Relaxed structures from a DFT study of the reaction Zr* + NbCl5(g) → [1 Nb in Zr's place, with 1 Cl adsorbed]* + ZrCl4(g) at a top Zr atom (originally bonded to 6 O) on bare monoclinic ZrO2(-111)

They can include metastable forms and reference structures, such as a clean host or a free molecule. Learned potentials proposed many of the starting structures, and made any amorphous part.

A slab (ClNbO72Zr35), relaxed in r2SCAN+rVV10 with the first 36 atoms held:
109
Lattice="11.9703 0 0 -4.9808 11.1149 0 0 0 27.5" pbc="T T F"
O 8.003 3.232 6
O 2.352 6.937 6
O -3.298 10.642 6
O 10.682 0.442 6.446
O 5.031 4.147 6.446
O -0.619 7.852 6.446
O 4.436 0.532 6.537
O -1.214 4.237 6.537
O 5.106 7.942 6.537
O 8.232 0.659 6.926
Zr 9.528 2.347 6.899
O 2.582 4.364 6.926
Zr 3.877 6.052 6.899
O -3.069 8.069 6.926
Zr -1.773 9.757 6.899
O 1.8 2.027 7.142
O 8.12 5.732 7.142
O 2.47 9.437 7.142
Zr 3.832 2.599 7.155
Zr -1.819 6.304 7.155
Zr 4.501 10.009 7.155
Zr 6.307 0.128 7.431
Zr 0.589 0.353 7.428
Zr 0.657 3.833 7.431
Zr 6.909 4.058 7.428
Zr 6.976 7.538 7.431
Zr 1.258 7.763 7.428
O 5.876 2.143 7.948
O 0.226 5.848 7.948
O 6.546 9.553 7.948
O -0.562 2.257 8.149
O 5.758 5.962 8.149
O 0.108 9.667 8.149
O 8.593 3.098 8.498
O 2.943 6.803 8.498
O -2.708 10.508 8.498
O 3.768 2.953 9.139
O -1.874 6.681 9.139
O 4.45 10.388 9.129
O 6.689 0.222 9.512
O 1.05 3.913 9.507
O 7.37 7.622 9.511
O 0.245 0.307 9.73
O 6.565 4.014 9.733
O 0.913 7.723 9.741
Zr 5.541 2.069 10.047
Zr -0.109 5.783 10.039
O -1.4 4.178 10.146
Zr 6.225 9.471 10.055
O 4.242 0.479 10.207
O 4.92 7.879 10.159
Zr -0.285 2.284 10.26
Zr 6.043 6 10.285
Zr 0.387 9.718 10.312
Zr 8.626 3.623 10.507
Zr 2.971 7.329 10.512
Zr -2.695 11.006 10.533
O 9.765 1.72 10.637
O 4.092 5.429 10.614
O -1.557 9.14 10.611
Zr 8.446 0.12 10.748
Zr 2.798 3.84 10.755
Zr -2.858 7.558 10.779
O 1.743 1.896 11.124
O 8.106 5.602 11.075
O 2.446 9.315 11.074
O 7.31 1.995 11.29
O 1.654 5.691 11.288
O -3.993 9.39 11.3
O 5.167 10.278 11.637
O 4.564 2.952 11.652
O -1.084 6.644 11.657
O -0.268 2.974 12.289
O 6.091 6.564 12.291
O 0.441 10.256 12.333
O 8.984 3.654 12.627
O 3.284 7.353 12.637
O -2.356 11.07 12.667
O 8.143 0.086 12.874
O 2.451 3.76 12.859
O -3.187 7.47 12.897
O 0.14 0.273 13.239
Zr 1.483 1.802 13.37
Zr 7.706 2.093 13.362
Zr 7.781 5.577 13.364
Zr 2.086 5.779 13.362
Zr 2.11 9.269 13.391
Zr -3.557 9.518 13.479
Zr 4.547 3.335 13.624
O 6.581 3.906 13.574
Zr -1.096 6.991 13.63
Zr 5.205 10.745 13.595
O 0.941 7.539 13.681
Nb -1.143 3.578 13.816
O 5.803 1.57 13.927
O 0.134 5.17 13.862
Zr 5.167 7.312 13.892
O 6.46 9.024 13.894
Zr -0.521 10.963 13.975
O -1.537 8.966 14.076
O 9.627 1.772 14.211
O 3.946 5.384 14.242
O 3.354 1.824 14.295
O -2.271 5.349 14.327
O 4 9.169 14.331
O 0.168 2.678 14.768
O 6.689 6.401 14.785
O 1.042 10.085 14.826
Cl -3.155 10.797 15.666

A slab (ClNbO72Zr35), relaxed in r2SCAN+rVV10 with the first 36 atoms held:
109
Lattice="11.9703 0 0 -4.9808 11.1149 0 0 0 27.5" pbc="T T F"
O 8.003 3.232 6
O 2.352 6.937 6
O -3.298 10.642 6
O 10.682 0.442 6.446
O 5.031 4.147 6.446
O -0.619 7.852 6.446
O 4.436 0.532 6.537
O -1.214 4.237 6.537
O 5.106 7.942 6.537
O 8.232 0.659 6.926
Zr 9.528 2.347 6.899
O 2.582 4.364 6.926
Zr 3.877 6.052 6.899
O -3.069 8.069 6.926
Zr -1.773 9.757 6.899
O 1.8 2.027 7.142
O 8.12 5.732 7.142
O 2.47 9.437 7.142
Zr 3.832 2.599 7.155
Zr -1.819 6.304 7.155
Zr 4.501 10.009 7.155
Zr 6.307 0.128 7.431
Zr 0.589 0.353 7.428
Zr 0.657 3.833 7.431
Zr 6.909 4.058 7.428
Zr 6.976 7.538 7.431
Zr 1.258 7.763 7.428
O 5.876 2.143 7.948
O 0.226 5.848 7.948
O 6.546 9.553 7.948
O -0.562 2.257 8.149
O 5.758 5.962 8.149
O 0.108 9.667 8.149
O 8.593 3.098 8.498
O 2.943 6.803 8.498
O -2.708 10.508 8.498
O 3.763 2.958 9.142
O -1.868 6.69 9.125
O 4.45 10.379 9.139
O 6.696 0.22 9.514
O 1.052 3.905 9.508
O 7.362 7.632 9.508
O 0.255 0.314 9.724
O 6.557 4.01 9.74
O 0.911 7.72 9.745
Zr 5.54 2.075 10.044
Zr 6.208 9.474 10.046
O -1.4 4.176 10.137
Zr -0.09 5.773 10.052
O 4.243 0.474 10.179
Zr -0.295 2.292 10.247
O 4.917 7.887 10.196
Zr 6.039 6.011 10.307
Zr 0.402 9.705 10.305
Zr 8.621 3.623 10.505
Zr 2.955 7.308 10.534
Zr -2.674 11.02 10.511
O 9.753 1.726 10.611
O 4.099 5.424 10.608
O -1.548 9.139 10.646
Zr -2.852 7.534 10.74
Zr 8.446 0.125 10.766
Zr 2.792 3.862 10.777
O 1.731 1.899 11.132
O 8.094 5.605 11.06
O 2.471 9.307 11.078
O 7.309 1.99 11.295
O 1.658 5.682 11.287
O -3.996 9.399 11.294
O -1.151 6.579 11.63
O 4.536 2.915 11.659
O 5.26 10.375 11.66
O -0.29 2.919 12.297
O 6.097 6.574 12.317
O 0.478 10.315 12.298
O 8.99 3.651 12.617
O 3.297 7.339 12.663
O -2.381 11.086 12.65
O 8.145 0.08 12.878
O 2.428 3.774 12.893
O -3.161 7.466 12.865
Zr 1.494 1.844 13.335
O 0.81 7.612 13.29
Zr 7.726 2.089 13.367
Zr 7.758 5.571 13.366
Zr 2.127 9.227 13.404
Zr -3.593 9.486 13.368
Zr 2.103 5.813 13.481
Zr 4.553 3.295 13.628
O 6.595 3.876 13.557
Zr -1.12 7.02 13.593
Zr 5.223 10.741 13.633
O 0.259 0.23 13.656
Nb -1.142 3.608 13.82
O 0.104 5.227 13.818
O 6.48 8.984 13.912
Zr -0.477 10.971 13.906
O 5.812 1.549 13.961
Zr 5.127 7.264 13.96
O 4.128 5.264 14.054
O 9.634 1.782 14.223
O -1.717 9.083 14.235
O -2.279 5.357 14.318
O 4.051 9.221 14.294
O 3.291 1.749 14.356
O 0.189 2.756 14.769
O 6.706 6.381 14.807
O 0.999 10.022 14.806
Cl 2.502 6.994 15.701

A slab (ClNbO72Zr35), relaxed in r2SCAN+rVV10 with the first 36 atoms held:
109
Lattice="11.9703 0 0 -4.9808 11.1149 0 0 0 27.5" pbc="T T F"
O 8.003 3.232 6
O 2.352 6.937 6
O -3.298 10.642 6
O 10.682 0.442 6.446
O 5.031 4.147 6.446
O -0.619 7.852 6.446
O 4.436 0.532 6.537
O -1.214 4.237 6.537
O 5.106 7.942 6.537
O 8.232 0.659 6.926
Zr 9.528 2.347 6.899
O 2.582 4.364 6.926
Zr 3.877 6.052 6.899
O -3.069 8.069 6.926
Zr -1.773 9.757 6.899
O 1.8 2.027 7.142
O 8.12 5.732 7.142
O 2.47 9.437 7.142
Zr 3.832 2.599 7.155
Zr -1.819 6.304 7.155
Zr 4.501 10.009 7.155
Zr 6.307 0.128 7.431
Zr 0.589 0.353 7.428
Zr 0.657 3.833 7.431
Zr 6.909 4.058 7.428
Zr 6.976 7.538 7.431
Zr 1.258 7.763 7.428
O 5.876 2.143 7.948
O 0.226 5.848 7.948
O 6.546 9.553 7.948
O -0.562 2.257 8.149
O 5.758 5.962 8.149
O 0.108 9.667 8.149
O 8.593 3.098 8.498
O 2.943 6.803 8.498
O -2.708 10.508 8.498
O 3.768 2.966 9.127
O -1.868 6.68 9.138
O 4.446 10.387 9.143
O 6.695 0.209 9.512
O 1.043 3.916 9.503
O 7.369 7.629 9.511
O 0.248 0.309 9.727
O 6.556 4.009 9.739
O 0.922 7.727 9.735
Zr -0.109 5.776 10.043
Zr 6.206 9.481 10.045
Zr 5.558 2.066 10.056
O 4.245 0.469 10.173
O -1.405 4.184 10.171
O 4.918 7.885 10.165
Zr -0.298 2.298 10.254
Zr 6.055 5.998 10.304
Zr 0.392 9.707 10.29
Zr 8.601 3.603 10.528
Zr 2.975 7.334 10.514
Zr -2.676 11.016 10.509
O 9.763 1.726 10.616
O 4.108 5.428 10.646
O -1.563 9.141 10.616
Zr 2.802 3.843 10.734
Zr 8.439 0.148 10.789
Zr -2.856 7.532 10.765
O 1.72 1.897 11.115
O 8.122 5.595 11.064
O 2.462 9.321 11.089
O 7.311 1.977 11.282
O 1.657 5.698 11.28
O -3.997 9.392 11.303
O 4.468 2.858 11.627
O -1.059 6.672 11.655
O 5.236 10.349 11.67
O -0.266 2.949 12.304
O 6.137 6.645 12.28
O 0.434 10.238 12.307
O 3.276 7.367 12.644
O -2.369 11.083 12.643
O 8.982 3.633 12.656
O 8.123 0.105 12.912
O 2.463 3.773 12.852
O -3.161 7.449 12.881
O 6.459 3.948 13.161
Zr 1.491 1.839 13.329
Zr 7.769 5.518 13.397
Zr 2.071 5.791 13.357
Zr 2.133 9.281 13.386
Zr -3.577 9.479 13.374
Zr 7.72 2.133 13.486
O 0.278 0.208 13.629
Zr 4.53 3.342 13.586
Zr -1.098 7.006 13.63
Zr 5.229 10.734 13.638
O 0.925 7.576 13.687
Nb -1.154 3.552 13.844
O 0.138 5.202 13.83
O 5.751 1.608 13.869
Zr 5.171 7.292 13.885
Zr -0.487 11.001 13.905
O 6.492 8.979 13.952
O 9.815 1.673 14.05
O 3.94 5.383 14.226
O -1.71 9.092 14.247
O 3.278 1.77 14.348
O -2.222 5.394 14.27
O 4.012 9.172 14.339
O 0.222 2.741 14.777
O 6.652 6.328 14.789
O 1.029 10.112 14.801
Cl 7.943 3.304 15.698

A slab (ClNbO72Zr35), relaxed in r2SCAN+rVV10 with the first 36 atoms held:
109
Lattice="11.9703 0 0 -4.9808 11.1149 0 0 0 27.5" pbc="T T F"
O 8.003 3.232 6
O 2.352 6.937 6
O -3.298 10.642 6
O 10.682 0.442 6.446
O 5.031 4.147 6.446
O -0.619 7.852 6.446
O 4.436 0.532 6.537
O -1.214 4.237 6.537
O 5.106 7.942 6.537
O 8.232 0.659 6.926
Zr 9.528 2.347 6.899
O 2.582 4.364 6.926
Zr 3.877 6.052 6.899
O -3.069 8.069 6.926
Zr -1.773 9.757 6.899
O 1.8 2.027 7.142
O 8.12 5.732 7.142
O 2.47 9.437 7.142
Zr 3.832 2.599 7.155
Zr -1.819 6.304 7.155
Zr 4.501 10.009 7.155
Zr 6.307 0.128 7.431
Zr 0.589 0.353 7.428
Zr 0.657 3.833 7.431
Zr 6.909 4.058 7.428
Zr 6.976 7.538 7.431
Zr 1.258 7.763 7.428
O 5.876 2.143 7.948
O 0.226 5.848 7.948
O 6.546 9.553 7.948
O -0.562 2.257 8.149
O 5.758 5.962 8.149
O 0.108 9.667 8.149
O 8.593 3.098 8.498
O 2.943 6.803 8.498
O -2.708 10.508 8.498
O 3.766 2.933 9.143
O -1.862 6.687 9.13
O 4.431 10.377 9.152
O 6.707 0.212 9.526
O 1.045 3.905 9.506
O 7.357 7.632 9.508
O 0.249 0.314 9.728
O 6.549 3.993 9.749
O 0.932 7.735 9.75
Zr -0.108 5.773 10.042
Zr 5.564 2.051 10.06
Zr 6.185 9.495 10.072
O 4.245 0.477 10.195
O -1.399 4.188 10.169
O 4.914 7.872 10.196
Zr -0.304 2.294 10.272
Zr 6.041 5.999 10.274
Zr 0.409 9.721 10.297
Zr 8.605 3.61 10.501
Zr 2.97 7.315 10.524
Zr -2.682 11.019 10.51
O 9.737 1.731 10.578
O 4.078 5.411 10.584
O -1.545 9.147 10.618
Zr 2.802 3.829 10.744
Zr -2.851 7.547 10.736
Zr 8.504 0.115 10.853
O 8.1 5.621 11.022
O 1.707 1.895 11.135
O 2.466 9.322 11.15
O 7.302 1.954 11.344
O 1.628 5.663 11.287
O -3.983 9.393 11.287
O 4.533 2.911 11.673
O -1.08 6.656 11.657
O 5.239 10.331 11.679
O -0.384 2.819 12.345
O 6.056 6.465 12.293
O 0.452 10.282 12.315
O 8.924 3.694 12.56
O 3.245 7.266 12.619
O -2.38 11.066 12.647
O 2.428 3.749 12.859
O -3.176 7.452 12.851
O 8.283 0.143 13.068
Zr 1.404 1.824 13.341
Zr 7.766 5.55 13.325
Zr 7.678 2.162 13.447
Zr 2.021 5.755 13.364
Zr 2.109 9.249 13.402
Zr -3.589 9.476 13.357
O 0.242 0.154 13.616
Zr 4.481 3.29 13.648
O 6.51 3.901 13.566
Zr -1.13 7.011 13.631
O 0.895 7.582 13.639
O 6.459 8.854 13.817
Nb -1.237 3.586 13.903
O 0.088 5.245 13.889
Zr 5.114 7.152 13.913
Zr 5.251 10.512 13.882
Zr -0.507 10.98 13.915
O 5.743 1.576 13.955
O -1.723 9.072 14.238
O 3.897 5.331 14.276
O -2.302 5.403 14.308
O 3.962 8.951 14.331
O 3.244 1.753 14.351
O 9.394 2.385 14.583
O 0.19 2.751 14.762
O 6.689 6.321 14.783
O 1.003 10.07 14.809
Cl 5.413 11.031 16.226
